Relaxed structures from a DFT study of randomly placed Hf atoms on Si sites in HfSi (Pnma); 6.2 per 100 lattice sites, or 12% of the Si sites

They can include metastable forms, forms that only their symmetry keeps from distorting, and reference structures, such as a clean host or a free molecule. Many lattices were held, and may come from another functional. Learned potentials proposed many of the starting structures, and made any amorphous part.

A periodic cell (108 Hf and 84 Si atoms), relaxed in PBEsol with the lattice free:
192
Lattice="-13.5933 -0.0147 0.0293 -0.0159 -15.5443 -0.0501 -0.0326 0.0526 15.8739" pbc="T T T"
Hf -12.439 -14.63 0.554
Hf -12.262 -6.921 0.627
Hf -12.347 -2.797 0.64
Si -10.547 -12.664 0.699
Hf -5.574 -10.736 0.673
Si -10.337 -8.697 0.683
Si -3.753 -8.688 0.659
Si -10.513 -4.83 0.727
Hf -5.625 -2.925 0.667
Si -3.761 -1.045 0.693
Si -10.46 -0.928 0.721
Si -3.503 -12.652 0.805
Si -3.631 -4.794 0.755
Hf -5.573 -14.539 0.872
Hf -12.255 -10.455 0.897
Hf -5.585 -6.706 0.87
Hf -0.663 -12.435 1.519
Hf -0.266 -4.899 1.784
Hf -2.345 -14.797 1.927
Hf -9.017 -14.559 1.93
Si -7.107 -12.622 1.918
Hf -8.995 -10.72 1.879
Si -7.11 -8.743 1.883
Si -7.12 -4.789 1.895
Si -0.287 -0.952 1.861
Si -7.104 -0.944 1.934
Si -0.257 -8.56 2.044
Hf -2.351 -6.816 2.015
Hf -9.004 -6.741 1.967
Hf -9.016 -2.849 1.977
Hf -2.262 -2.807 2.029
Hf -2.359 -10.304 2.213
Si -13.445 -14.496 3.194
Hf -11.482 -12.61 3.237
Hf -11.311 -8.856 3.244
Hf -4.593 -12.655 3.307
Si -6.513 -10.694 3.348
Hf -4.647 -8.669 3.261
Hf -4.646 -4.762 3.326
Hf -11.237 -4.574 3.303
Si -13.299 -2.795 3.34
Hf -11.395 -0.882 3.274
Hf -4.638 -0.91 3.315
Si -6.553 -14.54 3.408
Si -13.424 -10.676 3.357
Si -6.557 -6.746 3.391
Si -6.536 -2.836 3.383
Hf -13.163 -6.644 3.699
Si -9.864 -10.744 4.439
Hf -1.385 -4.553 4.439
Si -3.138 -14.562 4.526
Si -9.985 -14.506 4.492
Si -10.016 -6.803 4.504
Hf -8.061 -4.797 4.451
Hf -8.011 -12.644 4.603
Hf -1.221 -12.612 4.601
Hf -7.947 -8.734 4.601
Si -3.163 -6.7 4.595
Si -9.885 -2.753 4.599
Si -3.244 -2.774 4.594
Hf -7.996 -0.892 4.636
Hf -1.219 -0.918 4.61
Si -3.237 -10.693 4.668
Hf -1.305 -8.763 4.694
Hf -12.571 -14.694 5.822
Hf -5.638 -14.54 5.945
Hf -5.729 -10.968 5.943
Hf -12.587 -10.536 5.907
Si -10.4 -8.986 5.913
Hf -12.326 -2.75 5.941
Si -3.689 -12.688 6.016
Hf -5.805 -6.433 5.955
Hf -5.668 -2.851 5.994
Si -10.525 -0.83 5.967
Hf -10.731 -12.563 6.109
Hf -4.133 -8.649 6.075
Si -10.338 -4.819 6.08
Si -3.701 -4.751 6.054
Si -3.737 -0.912 6.053
Hf -12.159 -7.136 6.21
Hf -0.191 -4.923 6.969
Si -0.237 -12.623 7.129
Si -6.912 -8.784 7.126
Hf -2.217 -14.568 7.211
Si -7.2 -12.702 7.195
Hf -7.629 -4.791 7.205
Si -0.315 -0.963 7.199
Si -7.081 -0.884 7.22
Hf -9.054 -14.585 7.251
Hf -8.916 -10.681 7.303
Hf -2.265 -10.75 7.266
Si -0.415 -8.779 7.284
Hf -9.114 -7.149 7.267
Hf -2.34 -6.856 7.31
Hf -2.252 -2.812 7.28
Hf -9.129 -2.535 7.345
Si -13.362 -14.605 8.61
Si -6.537 -14.547 8.629
Hf -4.606 -12.647 8.567
Hf -11.322 -9.009 8.561
Hf -4.675 -4.828 8.618
Hf -11.172 -4.611 8.574
Si -13.315 -2.897 8.645
Hf -11.395 -0.914 8.618
Hf -4.622 -0.946 8.602
Si -13.395 -10.722 8.7
Si -6.519 -10.743 8.655
Si -6.644 -6.763 8.674
Si -6.588 -2.868 8.664
Hf -11.481 -12.665 8.804
Hf -4.653 -8.723 8.804
Hf -13.122 -6.767 8.786
Si -9.905 -14.571 9.85
Si -3.141 -14.585 9.762
Hf -1.226 -12.681 9.823
Si -3.117 -10.706 9.815
Si -10.02 -6.835 9.813
Si -3.174 -2.885 9.822
Hf -7.997 -12.65 9.919
Si -9.882 -10.769 9.896
Hf -8.017 -8.802 9.862
Si -3.094 -6.758 9.878
Hf -1.263 -4.719 9.905
Si -9.871 -2.789 9.927
Hf -1.215 -0.966 9.88
Hf -7.971 -0.904 9.941
Hf -1.225 -8.771 9.967
Hf -8.043 -4.813 10.001
Hf -12.422 -14.617 11.161
Hf -5.639 -14.568 11.167
Si -3.711 -12.651 11.236
Hf -5.608 -10.688 11.203
Hf -5.652 -6.812 11.229
Hf -12.387 -2.882 11.244
Hf -5.659 -2.888 11.229
Si -3.724 -0.994 11.245
Si -10.489 -12.67 11.346
Hf -12.425 -10.701 11.274
Si -10.472 -8.796 11.304
Si -3.675 -8.708 11.333
Si -10.49 -4.805 11.327
Si -3.753 -4.834 11.29
Hf -12.331 -6.805 11.426
Si -10.479 -0.937 11.352
Hf -2.294 -14.656 12.436
Si -0.272 -12.689 12.391
Hf -2.189 -10.724 12.425
Si -0.274 -4.796 12.429
Si -0.303 -1.006 12.427
Hf -8.99 -14.572 12.539
Si -7.061 -12.617 12.482
Si -7.103 -8.785 12.462
Hf -9.016 -6.795 12.495
Si -7.081 -4.836 12.531
Hf -2.24 -2.91 12.537
Si -7.064 -0.946 12.517
Hf -9.039 -10.724 12.559
Si -0.263 -8.715 12.584
Hf -2.238 -6.713 12.561
Hf -9.027 -2.867 12.573
Si -13.294 -14.729 13.806
Hf -11.39 -12.81 13.832
Hf -4.507 -8.938 13.842
Hf -4.549 -1.25 13.77
Hf -4.466 -12.385 13.864
Si -6.546 -10.695 13.917
Hf -11.365 -8.608 13.89
Hf -11.372 -4.8 13.9
Hf -4.573 -4.625 13.858
Si -13.305 -2.895 13.95
Si -6.604 -2.889 13.941
Hf -11.361 -0.984 13.891
Hf -6.206 -14.546 14.034
Si -13.284 -6.67 13.96
Hf -6.33 -6.84 14.062
Hf -13.441 -10.796 14.275
Hf -1.428 -13.141 14.829
Si -3.462 -14.718 14.982
Hf -1.297 -4.796 15.017
Si -9.871 -14.565 15.087
Si -10.068 -10.715 15.071
Si -9.796 -6.739 15.075
Si -3.344 -6.688 15.073
Hf -1.273 -0.962 15.139
Hf -8.04 -12.564 15.195
Hf -2.672 -10.653 15.25
Hf -8.051 -8.862 15.163
Hf -8.01 -4.755 15.21
Si -9.904 -2.872 15.152
Si -3.109 -2.882 15.19
Hf -8.007 -0.955 15.221
Hf -1.196 -8.302 15.275

A periodic cell (108 Hf and 84 Si atoms), relaxed in PBEsol with the lattice free:
192
Lattice="-13.6101 0.0036 -0.0026 0.0008 -11.6316 -10.5196 0.0049 -11.6841 10.5757" pbc="T T T"
Hf -13.416 -12.737 -8.926
Hf -1.856 -11.133 -8.693
Si -7.045 -12.59 -8.577
Hf -8.994 -10.656 -8.564
Hf -11.434 -8.652 -7.254
Hf -4.64 -12.896 -7.232
Si -13.182 -10.74 -7.228
Si -13.347 -14.626 -7.128
Si -6.591 -14.633 -7.131
Hf -11.301 -12.651 -7.093
Si -6.382 -10.691 -7.138
Hf -4.993 -8.271 -7.118
Hf -3.41 -10.555 -6.442
Si -3.039 -14.606 -5.977
Si -9.889 -10.634 -6.012
Hf -7.976 -8.723 -5.953
Hf -2.773 -6.85 -6.039
Si -9.933 -6.786 -6.007
Hf -1.199 -16.582 -5.906
Hf -8.049 -16.517 -5.935
Si -9.902 -14.604 -5.917
Hf -8.008 -12.627 -5.922
Hf -1.137 -12.604 -5.948
Hf -0.994 -9.029 -5.835
Hf -12.392 -14.621 -4.58
Hf -5.618 -14.54 -4.593
Si -3.623 -12.598 -4.621
Hf -5.76 -10.983 -4.567
Hf -12.366 -10.699 -4.589
Si -10.495 -8.782 -4.575
Hf -12.46 -6.926 -4.632
Hf -5.636 -6.436 -4.627
Si -10.461 -16.57 -4.475
Si -3.65 -16.432 -4.546
Si -10.461 -12.624 -4.509
Hf -4.055 -8.799 -4.497
Hf -0.684 -4.973 -3.489
Si -6.924 -8.758 -3.433
Hf -7.308 -4.693 -3.373
Hf -8.914 -18.484 -3.277
Si -0.28 -16.551 -3.337
Si -7.121 -16.431 -3.289
Hf -2.148 -14.522 -3.307
Si -7.199 -12.71 -3.314
Si -0.198 -12.629 -3.33
Hf -8.977 -10.652 -3.306
Hf -2.153 -10.745 -3.297
Si -0.225 -8.845 -3.27
Hf -9.035 -6.979 -3.313
Hf -2.285 -18.384 -3.239
Hf -9.098 -14.587 -3.244
Hf -2.311 -7.204 -3.114
Hf -11.288 -16.777 -1.958
Hf -4.482 -16.131 -1.994
Hf -4.591 -12.615 -1.972
Hf -11.288 -12.419 -1.961
Hf -11.347 -8.789 -1.971
Hf -4.483 -4.942 -1.965
Si -13.326 -2.985 -1.971
Hf -11.368 -20.366 -1.922
Si -13.346 -18.471 -1.882
Hf -6.012 -18.403 -1.884
Si -6.562 -14.505 -1.871
Si -13.277 -10.673 -1.873
Si -6.55 -10.744 -1.892
Si -13.342 -6.872 -1.901
Si -6.543 -6.794 -1.912
Hf -11.405 -4.959 -1.897
Hf -13.036 -14.601 -1.79
Si -6.343 -2.923 -1.751
Hf -4.648 -8.786 -1.748
Hf -4.592 -20.767 -1.563
Hf -1.237 -1.074 -0.806
Hf -1.239 -20.339 -0.69
Si -9.783 -18.491 -0.695
Si -3.326 -18.438 -0.69
Hf -1.235 -16.524 -0.67
Si -10.05 -14.573 -0.744
Si -2.977 -14.436 -0.73
Si -3.084 -10.7 -0.705
Si -9.849 -10.649 -0.7
Hf -7.948 -8.797 -0.671
Si -9.896 -6.897 -0.71
Hf -7.983 -4.855 -0.695
Si -3.132 -3.002 -0.711
Si -3.008 -22.456 -0.566
Si -9.881 -22.291 -0.645
Hf -7.892 -20.388 -0.647
Hf -8.021 -16.443 -0.646
Hf -8.047 -12.648 -0.649
Hf -1.14 -12.535 -0.641
Hf -1.166 -8.808 -0.587
Si -3.103 -6.868 -0.609
Hf -1.19 -4.945 -0.599
Si -9.971 -2.887 -0.605
Hf -8.024 -0.996 -0.534
Hf -12.364 -22.004 0.668
Hf -12.414 -18.452 0.704
Si -3.725 -16.31 0.688
Hf -5.626 -14.461 0.651
Si -3.668 -12.59 0.734
Hf -12.39 -10.658 0.703
Hf -5.6 -10.714 0.661
Si -10.486 -8.802 0.725
Hf -12.418 -6.912 0.689
Hf -5.625 -6.824 0.691
Hf -12.315 -3.298 0.664
Si -3.685 -1.121 0.724
Hf -5.577 -22.433 0.751
Si -10.4 -20.316 0.799
Si -10.496 -16.512 0.752
Si -10.454 -12.546 0.754
Si -3.69 -8.778 0.82
Si -3.713 -4.929 0.767
Hf -5.606 -2.991 0.776
Si -10.7 -0.89 0.784
Hf -5.616 -18.389 0.913
Hf -12.308 -14.426 0.864
Hf -10.204 -4.967 1.006
Hf -3.342 -20.504 1.302
Hf -2.106 -18.023 1.81
Si -0.156 -16.346 1.848
Si -7.138 -20.4 1.938
Si -0.504 -20.322 1.908
Si -7.114 -16.384 1.891
Si -7.105 -12.606 1.871
Si -0.272 -12.524 1.948
Si -7.024 -8.817 1.89
Si -0.319 -8.774 1.948
Si -7.291 -4.886 1.863
Hf -9.022 -18.384 2.015
Hf -9.061 -14.521 1.971
Hf -2.142 -14.452 1.978
Hf -8.991 -10.67 1.997
Hf -2.23 -10.69 2.025
Hf -8.941 -7.104 2.031
Hf -2.241 -6.846 2.038
Si -0.286 -5.002 1.967
Hf -2.174 -3.046 1.965
Hf -9.004 -2.667 2.028
Hf -11.439 -16.545 3.324
Hf -4.569 -16.367 3.337
Hf -4.585 -12.6 3.27
Hf -11.381 -12.481 3.323
Hf -11.404 -8.748 3.308
Hf -4.609 -8.746 3.308
Si -6.524 -6.793 3.291
Hf -4.6 -4.864 3.297
Si -13.468 -18.451 3.401
Si -6.511 -14.489 3.364
Si -13.213 -14.393 3.394
Si -6.497 -10.704 3.351
Si -13.331 -10.617 3.417
Si -13.361 -6.888 3.408
Si -6.723 -18.16 3.462
Hf -11.494 -4.95 3.51
Hf -1.112 -16.214 4.39
Hf -8.107 -12.599 4.445
Hf -8.177 -16.307 4.511
Si -10.09 -14.498 4.531
Si -3.089 -14.438 4.55
Hf -1.178 -12.53 4.628
Si -9.911 -10.598 4.578
Si -3.205 -10.645 4.613
Hf -7.915 -8.75 4.608
Hf -1.27 -8.753 4.647
Si -9.891 -6.859 4.575
Si -3.195 -6.837 4.614
Hf -5.746 -6.465 5.779
Hf -5.81 -11.008 5.947
Hf -12.424 -6.858 5.941
Hf -5.452 -14.588 5.955
Hf -12.432 -14.523 5.984
Si -3.696 -12.586 5.991
Hf -12.401 -10.61 5.973
Si -10.483 -8.703 6.025
Si -10.616 -16.656 6.055
Si -3.396 -16.464 6.077
Si -10.467 -12.528 6.054
Hf -4.175 -8.745 6.235
Hf -7.459 -12.934 7.182
Si -0.213 -12.556 7.184
Si -6.882 -8.749 7.164
Si -0.36 -8.732 7.177
Hf -9.504 -14.673 7.326
Hf -2.235 -14.319 7.298
Hf -2.199 -10.727 7.275
Hf -9.025 -10.513 7.28
Hf -4.558 -12.649 8.613
Hf -11.422 -12.601 8.662
Si -6.627 -10.877 8.651
Si -13.33 -10.654 8.662

A periodic cell (108 Hf and 84 Si atoms), relaxed in PBEsol with the lattice free:
192
Lattice="6.751 -11.6839 -0.0403 13.4954 7.7853 -0.0124 -0.0335 0.0356 15.9285" pbc="T T T"
Si 9.808 -0.892 0.466
Hf 7.907 -10.763 0.633
Si 9.82 -8.892 0.64
Hf 14.649 -6.702 0.629
Hf 7.997 -3.004 0.573
Hf 14.709 -2.822 0.645
Si 10.049 -4.882 0.745
Si 16.592 -4.772 0.723
Si 16.613 -0.906 0.722
Hf 14.652 1.033 0.662
Hf 14.687 4.844 0.669
Si 3.099 -4.882 0.751
Si 3.121 -1.034 0.8
Hf 7.928 1.08 0.765
Si 9.818 3.08 0.763
Hf 8.008 -6.851 0.868
Hf 12.794 -4.743 1.799
Si 6.539 -1.058 1.846
Si 13.199 -0.879 1.915
Hf 4.632 0.946 1.854
Hf 11.291 1.114 1.886
Si 13.199 2.978 1.915
Si 6.485 -8.783 1.982
Hf 11.205 -7.059 1.972
Hf 4.584 -6.782 2.02
Si 6.564 -4.866 2.003
Hf 4.596 -3.002 2.009
Hf 18.05 -2.885 2.002
Si 6.532 2.97 2.005
Hf 11.305 4.94 2.028
Si 13.227 6.825 1.954
Hf 11.103 -2.593 2.051
Hf 9.202 -0.658 2.942
Hf 9.116 -5.136 3.246
Hf 8.977 -8.785 3.322
Si 13.753 -6.651 3.304
Hf 15.657 -4.771 3.294
Hf 15.66 -0.91 3.312
Hf 15.675 2.874 3.312
Hf 8.959 3.125 3.317
Si 7.122 -10.732 3.403
Si 13.712 -2.823 3.356
Hf 2.212 -1.06 3.362
Si 13.728 1.015 3.364
Si 13.796 4.876 3.403
Si 7.043 -6.874 3.46
Hf 7.569 -2.834 3.472
Hf 7.021 0.857 3.611
Si 17.133 -2.882 4.527
Hf 5.571 -8.797 4.638
Si 10.438 -6.856 4.649
Hf 5.582 -4.918 4.645
Hf 12.279 -4.779 4.645
Si 3.623 -3.049 4.578
Si 10.187 -2.94 4.56
Hf 12.189 -0.883 4.58
Hf 4.017 0.921 4.561
Si 17.163 0.95 4.56
Si 10.328 1.13 4.579
Hf 12.3 2.986 4.605
Si 10.413 4.983 4.575
Hf 12.327 6.86 4.636
Hf 5.629 -1.383 4.748
Hf 5.684 3.201 4.714
Hf 9.182 -0.917 5.801
Hf 14.671 -6.676 5.938
Hf 14.634 -2.865 5.923
Hf 14.631 0.983 5.923
Hf 7.98 -10.723 5.966
Si 9.893 -8.78 6.04
Hf 7.933 -6.869 6.008
Si 9.853 -4.954 6.014
Si 3.063 -4.922 6.047
Si 16.572 -4.783 5.981
Si 3.13 -1.063 6.033
Si 16.537 -0.973 5.993
Si 9.888 3.099 6.025
Hf 14.645 4.822 5.978
Hf 7.825 -3.306 6.196
Hf 7.859 1.419 6.196
Si 13.125 -0.944 7.087
Si 6.461 -8.791 7.191
Si 13.146 -4.778 7.173
Hf 11.191 -2.863 7.2
Hf 18.055 -2.895 7.216
Si 6.59 -1.03 7.208
Hf 11.204 0.968 7.217
Si 13.122 2.917 7.184
Si 13.219 6.833 7.197
Hf 4.485 -6.901 7.291
Hf 11.263 -6.749 7.325
Si 6.328 -5.046 7.282
Hf 4.535 -3.026 7.313
Hf 4.595 0.938 7.334
Si 6.372 3.128 7.285
Hf 11.298 4.977 7.267
Hf 15.693 -4.773 8.529
Si 7.071 -10.695 8.624
Hf 8.959 -8.723 8.615
Si 13.79 -6.686 8.618
Hf 8.887 -4.932 8.606
Si 13.751 -2.891 8.591
Hf 2.204 -1.039 8.576
Hf 15.633 -0.953 8.552
Si 13.718 0.982 8.615
Hf 15.643 2.855 8.592
Hf 8.905 3.022 8.553
Si 13.752 4.838 8.641
Si 6.992 -6.875 8.687
Si 6.957 -3.024 8.738
Hf 8.917 -1.074 8.691
Si 6.999 0.954 8.689
Hf 12.249 -0.986 9.662
Si 10.375 -2.998 9.812
Si 17.13 -2.865 9.753
Si 10.32 0.994 9.831
Hf 5.553 2.988 9.79
Hf 5.552 -8.774 9.911
Si 10.398 -6.789 9.868
Hf 12.29 -4.823 9.875
Si 3.591 -3.005 9.894
Hf 5.506 -1.071 9.902
Si 3.607 0.947 9.877
Si 17.11 0.923 9.856
Hf 12.241 2.924 9.894
Si 10.388 4.946 9.867
Hf 12.37 6.859 9.912
Hf 5.514 -4.944 9.959
Hf 7.901 0.504 11.131
Hf 7.845 -10.443 11.189
Hf 7.925 -6.843 11.202
Hf 14.613 -6.463 11.177
Si 16.596 -4.745 11.23
Hf 7.915 -2.958 11.247
Hf 14.643 -2.844 11.192
Hf 14.611 1.016 11.238
Hf 14.539 4.589 11.195
Si 9.965 -8.745 11.304
Si 3.056 -4.941 11.33
Si 9.77 -4.887 11.253
Si 10.038 -1.078 11.305
Si 16.509 -0.937 11.325
Hf 9.394 2.945 11.347
Hf 2.723 -1.016 11.403
Hf 18.129 -2.891 12.312
Hf 12.797 -0.879 12.411
Hf 6.465 2.895 12.366
Si 13.388 6.808 12.445
Si 6.471 -4.897 12.53
Si 13.21 -4.743 12.481
Si 6.374 -1.114 12.527
Si 13.068 2.923 12.537
Si 6.462 -8.674 12.556
Hf 4.53 -6.811 12.6
Hf 11.213 -6.664 12.599
Hf 11.196 -3.128 12.614
Hf 4.502 -3.031 12.596
Hf 4.473 0.776 12.613
Hf 11.045 1.237 12.625
Hf 11.295 4.996 12.573
Hf 9.036 -9.079 13.836
Hf 9.081 -1.202 13.79
Si 13.71 -6.685 13.882
Hf 15.677 -4.772 13.88
Hf 9.068 -4.613 13.871
Hf 15.593 -0.841 13.92
Hf 7.316 0.971 13.936
Hf 15.657 2.923 13.934
Si 6.86 -10.696 14.002
Si 6.984 -2.947 13.954
Si 13.749 -2.826 13.964
Si 13.675 1.06 13.986
Si 13.766 4.809 13.961
Hf 7.465 -6.792 14.053
Hf 8.976 3.311 14.081
Hf 2.12 -0.963 14.151
Hf 12.237 -4.875 15.032
Hf 17.446 -2.809 15.048
Si 10.195 -6.857 15.112
Si 10.22 1.108 15.119
Si 3.657 -2.949 15.226
Hf 5.548 -1.07 15.242
Si 3.758 0.894 15.22
Si 17.129 1.042 15.192
Hf 5.685 -8.473 15.327
Hf 5.578 -4.867 15.274
Si 10.489 -2.877 15.264
Hf 12.294 -0.856 15.266
Hf 5.531 3.034 15.263
Hf 12.242 3.001 15.283
Si 10.416 5.057 15.275
Hf 12.449 6.671 15.288

A periodic cell (96 Hf and 96 Si atoms), relaxed in PBEsol with the lattice free:
192
Lattice="-13.6602 -0.0017 -0.0004 -0.0021 -14.9979 0.0001 0.0005 0 15.6258" pbc="T T T"
Hf -12.466 -14.062 0.654
Hf -5.636 -14.061 0.654
Si -10.542 -12.187 0.729
Si -3.712 -12.186 0.729
Hf -12.465 -10.313 0.654
Hf -5.635 -10.312 0.654
Si -10.541 -8.438 0.729
Si -3.711 -8.437 0.729
Hf -12.465 -6.563 0.654
Hf -5.635 -6.562 0.654
Si -10.541 -4.688 0.728
Si -3.711 -4.687 0.729
Hf -12.464 -2.814 0.654
Hf -5.634 -2.813 0.654
Si -10.54 -0.939 0.728
Si -3.71 -0.938 0.729
Hf -9.051 -14.062 1.95
Hf -2.22 -14.061 1.95
Si -7.127 -12.187 1.875
Si -0.296 -12.186 1.876
Hf -9.05 -10.312 1.95
Hf -2.22 -10.311 1.95
Si -7.126 -8.437 1.875
Si -0.296 -8.436 1.876
Hf -9.05 -6.563 1.95
Hf -2.22 -6.562 1.95
Si -7.126 -4.688 1.875
Si -0.296 -4.687 1.876
Hf -9.049 -2.813 1.95
Hf -2.219 -2.812 1.95
Si -7.125 -0.938 1.875
Si -0.295 -0.938 1.876
Si -13.367 -14.062 3.333
Si -6.537 -14.061 3.333
Hf -11.443 -12.187 3.258
Hf -4.613 -12.186 3.258
Si -13.367 -10.313 3.333
Si -6.537 -10.312 3.333
Hf -11.442 -8.438 3.258
Hf -4.612 -8.437 3.258
Si -13.366 -6.563 3.333
Si -6.536 -6.563 3.334
Hf -11.442 -4.688 3.258
Hf -4.612 -4.688 3.258
Si -13.366 -2.814 3.333
Si -6.535 -2.813 3.334
Hf -11.441 -0.939 3.258
Hf -4.611 -0.938 3.258
Si -9.952 -14.062 4.479
Si -3.122 -14.061 4.479
Si -9.952 -10.312 4.479
Si -3.121 -10.312 4.479
Si -9.951 -6.563 4.479
Si -3.121 -6.562 4.479
Si -9.95 -2.813 4.479
Si -3.121 -2.813 4.479
Hf -8.028 -12.187 4.554
Hf -1.198 -12.186 4.554
Hf -8.028 -8.437 4.554
Hf -1.197 -8.437 4.554
Hf -8.027 -4.688 4.554
Hf -1.197 -4.687 4.554
Hf -8.026 -0.938 4.554
Hf -1.196 -0.938 4.554
Hf -12.466 -14.062 5.863
Hf -5.636 -14.061 5.863
Si -10.542 -12.187 5.937
Si -3.712 -12.186 5.937
Hf -12.466 -10.313 5.863
Hf -5.636 -10.312 5.863
Si -10.541 -8.438 5.937
Si -3.711 -8.437 5.937
Hf -12.465 -6.563 5.863
Hf -5.635 -6.562 5.863
Si -10.541 -4.688 5.937
Si -3.711 -4.687 5.937
Hf -12.465 -2.814 5.863
Hf -5.634 -2.813 5.863
Si -10.54 -0.939 5.937
Si -3.71 -0.938 5.937
Si -7.127 -12.187 7.084
Si -0.296 -12.186 7.084
Si -7.126 -8.437 7.084
Si -0.296 -8.436 7.084
Si -7.126 -4.688 7.084
Si -0.296 -4.687 7.084
Si -7.125 -0.938 7.084
Si -0.295 -0.938 7.084
Hf -9.051 -14.062 7.158
Hf -2.221 -14.061 7.158
Hf -9.051 -10.312 7.158
Hf -2.22 -10.311 7.158
Hf -9.05 -6.563 7.158
Hf -2.22 -6.562 7.158
Hf -9.049 -2.813 7.158
Hf -2.219 -2.812 7.158
Si -13.367 -14.062 8.542
Si -6.537 -14.061 8.542
Hf -11.443 -12.187 8.467
Hf -4.612 -12.186 8.467
Si -13.366 -10.313 8.542
Si -6.536 -10.312 8.542
Hf -11.442 -8.438 8.467
Hf -4.612 -8.437 8.467
Si -13.366 -6.563 8.542
Si -6.536 -6.562 8.542
Hf -11.441 -4.688 8.467
Hf -4.611 -4.687 8.467
Si -13.365 -2.814 8.542
Si -6.535 -2.813 8.542
Hf -11.441 -0.939 8.467
Hf -4.611 -0.938 8.467
Si -9.952 -14.062 9.688
Si -3.122 -14.061 9.688
Si -9.951 -10.312 9.688
Si -3.121 -10.311 9.688
Si -9.951 -6.563 9.688
Si -3.121 -6.562 9.688
Si -9.95 -2.813 9.688
Si -3.12 -2.812 9.688
Hf -8.027 -12.187 9.763
Hf -1.197 -12.186 9.763
Hf -8.027 -8.437 9.763
Hf -1.197 -8.436 9.763
Hf -8.026 -4.688 9.763
Hf -1.196 -4.687 9.763
Hf -8.026 -0.938 9.763
Hf -1.196 -0.938 9.763
Hf -12.465 -14.062 11.071
Hf -5.635 -14.061 11.072
Si -10.541 -12.187 11.146
Si -3.711 -12.186 11.146
Hf -12.465 -10.313 11.071
Hf -5.635 -10.312 11.071
Si -10.541 -8.438 11.146
Si -3.711 -8.437 11.146
Hf -12.464 -6.563 11.071
Hf -5.634 -6.562 11.072
Si -10.54 -4.688 11.146
Si -3.71 -4.687 11.146
Hf -12.464 -2.814 11.071
Hf -5.634 -2.813 11.072
Si -10.54 -0.939 11.146
Si -3.71 -0.938 11.146
Si -7.126 -12.187 12.292
Si -0.296 -12.186 12.293
Si -7.126 -8.437 12.292
Si -0.296 -8.436 12.293
Si -7.125 -4.688 12.292
Si -0.295 -4.687 12.293
Si -7.125 -0.938 12.292
Si -0.295 -0.937 12.293
Hf -9.051 -14.062 12.367
Hf -2.22 -14.061 12.367
Hf -9.05 -10.312 12.367
Hf -2.22 -10.311 12.367
Hf -9.049 -6.563 12.367
Hf -2.22 -6.562 12.367
Hf -9.049 -2.813 12.367
Hf -2.219 -2.812 12.367
Hf -11.443 -12.187 13.675
Hf -4.613 -12.186 13.675
Hf -11.442 -8.438 13.675
Hf -4.612 -8.437 13.675
Hf -11.442 -4.688 13.675
Hf -4.612 -4.687 13.675
Hf -11.441 -0.939 13.675
Hf -4.611 -0.938 13.675
Si -13.367 -14.062 13.75
Si -6.537 -14.061 13.751
Si -13.366 -10.313 13.75
Si -6.536 -10.312 13.751
Si -13.366 -6.563 13.75
Si -6.536 -6.563 13.751
Si -13.365 -2.814 13.75
Si -6.535 -2.813 13.751
Si -9.952 -14.062 14.896
Si -3.122 -14.061 14.896
Si -9.951 -10.312 14.896
Si -3.121 -10.312 14.896
Si -9.951 -6.563 14.896
Si -3.121 -6.562 14.897
Si -9.95 -2.813 14.896
Si -3.12 -2.812 14.897
Hf -8.028 -12.187 14.972
Hf -1.197 -12.186 14.972
Hf -8.027 -8.437 14.972
Hf -1.197 -8.436 14.972
Hf -8.026 -4.688 14.972
Hf -1.197 -4.687 14.972
Hf -8.026 -0.938 14.972
Hf -1.196 -0.938 14.972
